Relaxed surfaces of NaNdO2 (R-3m)

Miller indices refer to the conventional cell with roughly a = 3.5 Å, c = 16.5 Å. A slab's termination, or an adsorbate's site, needn't be the most stable one. Unless it was free, the lattice is the bulk crystal's, which may come from another functional.

A (10-14) slab (6 Na, 6 Nd and 12 O atoms), relaxed in r2SCAN:
24
Lattice="3.5732 0 0 0 6.921 0 0 0 28.1418" pbc="T T F"
Na 1.787 1.53 7.925
O 0 3.333 7.898
Nd 1.787 4.819 7.906
O 0 6.469 7.983
O 1.787 5.104 10.178
Na 0 3.255 10.35
Nd 0 6.735 10.304
O 1.787 1.383 10.456
O 0 0.01 12.721
Nd 1.787 1.604 12.836
Na 1.787 5.083 12.82
O 0 3.211 12.922
O 1.787 1.865 15.22
Nd 0 3.473 15.306
Na 0 6.914 15.322
O 1.787 5.066 15.42
O 0 3.694 17.686
Na 1.787 1.822 17.792
Nd 1.787 5.262 17.838
O 0 6.893 17.964
Nd 0 0.258 20.236
O 1.787 1.743 20.244
Na 0 3.546 20.216
O 1.787 5.528 20.159

A (0001) slab (6 Na, 6 Nd and 12 O atoms), relaxed in r2SCAN:
24
Lattice="3.5732 0 0 0 6.1889 0 0 0 32.1901" pbc="T T F"
Na 0 0.148 8.116
O 1.787 5.288 9.206
O 0 1.93 9.45
Nd 0 4.071 10.359
Nd 1.787 1.009 10.706
O 1.787 3.154 11.697
O 0 6.063 11.794
Na 1.787 5.068 13.26
Na 0 2.137 13.357
O 1.787 1.044 14.869
O 0 4.116 14.874
Nd 0 0 16.095
Nd 1.787 3.094 16.095
O 0 2.073 17.316
O 1.787 5.145 17.322
Na 0 4.052 18.833
Na 1.787 1.121 18.93
O 0 0.125 20.396
O 1.787 3.035 20.493
Nd 1.787 5.18 21.484
Nd 0 2.118 21.831
O 0 4.259 22.74
O 1.787 0.901 22.984
Na 0 6.041 24.074

A (10-17) slab (14 Na, 14 Nd and 28 O atoms), relaxed in r2SCAN:
56
Lattice="7.1464 0 0 -1.7866 9.111 0 0 0 28.7309" pbc="T T F"
Na 5.349 8.723 7.811
O -0.118 7.262 8.378
O 3.703 7.256 8.402
Nd 1.795 5.794 8.694
Nd 5.374 5.627 8.924
O 0.087 4.279 9.196
O 3.509 4.28 9.206
Na 5.249 2.558 9.778
Na 1.81 2.701 9.761
O -0.01 0.704 10.14
O 3.597 0.743 10.334
Nd 0.027 8.306 10.471
Nd 3.566 8.266 10.518
O 1.781 6.677 10.807
O 5.384 6.674 10.951
Na 0.097 4.94 11.558
Na 3.488 4.905 11.572
O 5.35 3.11 12.138
O 1.79 3.123 12.193
Nd 3.571 1.527 12.549
Nd 0 1.567 12.46
O -0.02 9.093 12.771
O 3.597 9.092 12.804
Na 5.4 7.373 13.338
Na 1.754 7.341 13.394
O 0.027 5.606 14.041
O 3.544 5.578 13.972
Nd 5.36 4.059 14.314
Nd 1.786 3.996 14.417
O -0.027 2.449 14.69
O 3.603 2.478 14.758
Na 5.393 0.714 15.337
Na 1.746 0.683 15.392
O 1.763 8.074 15.927
O 5.38 8.074 15.959
Nd 3.575 6.528 16.182
Nd 0 6.489 16.271
O 5.356 4.933 16.538
O 1.796 4.945 16.593
Na -0.097 3.115 17.173
Na 3.658 3.15 17.159
O 1.762 1.381 17.78
O 5.366 1.378 17.924
Nd 1.794 8.901 18.213
Nd 5.332 8.86 18.26
O 3.549 7.312 18.396
O 0.01 7.352 18.591
Na 5.337 5.354 18.97
Na 1.897 5.498 18.952
O -0.087 3.776 19.535
O 3.637 3.775 19.525
Nd 1.772 2.429 19.807
Nd 5.351 2.261 20.037
O 3.443 0.799 20.329
O 0.118 0.793 20.353
Na 0.011 8.444 20.92

A (1 0 -1 10) slab (7 Na, 7 Nd and 14 O atoms), relaxed in r2SCAN:
28
Lattice="3.5732 0 0 0 11.7164 0 0 0 25.4986" pbc="T T F"
O 0 1.713 7.851
Nd 1.787 0.339 8.393
Na 0 6.214 8.628
O 0 10.651 9.098
O 1.787 4.808 9.183
Nd 0 3.154 9.581
Na 1.787 9.238 9.932
O 1.787 1.691 10.294
O 0 7.333 10.678
Na 0 0.072 11.235
Nd 1.787 5.8 11.353
O 0 4.332 11.837
O 1.787 10.067 12.173
Na 1.787 2.724 12.749
Nd 0 8.582 12.749
O 1.787 7.098 13.326
O 0 1.116 13.662
Nd 1.787 11.365 14.145
Na 0 5.377 14.263
O 0 9.832 14.821
O 1.787 3.758 15.205
Na 1.787 7.927 15.567
Nd 0 2.295 15.917
O 1.787 0.641 16.316
O 0 6.514 16.4
Na 0 10.951 16.871
Nd 1.787 5.109 17.105
O 0 3.735 17.648
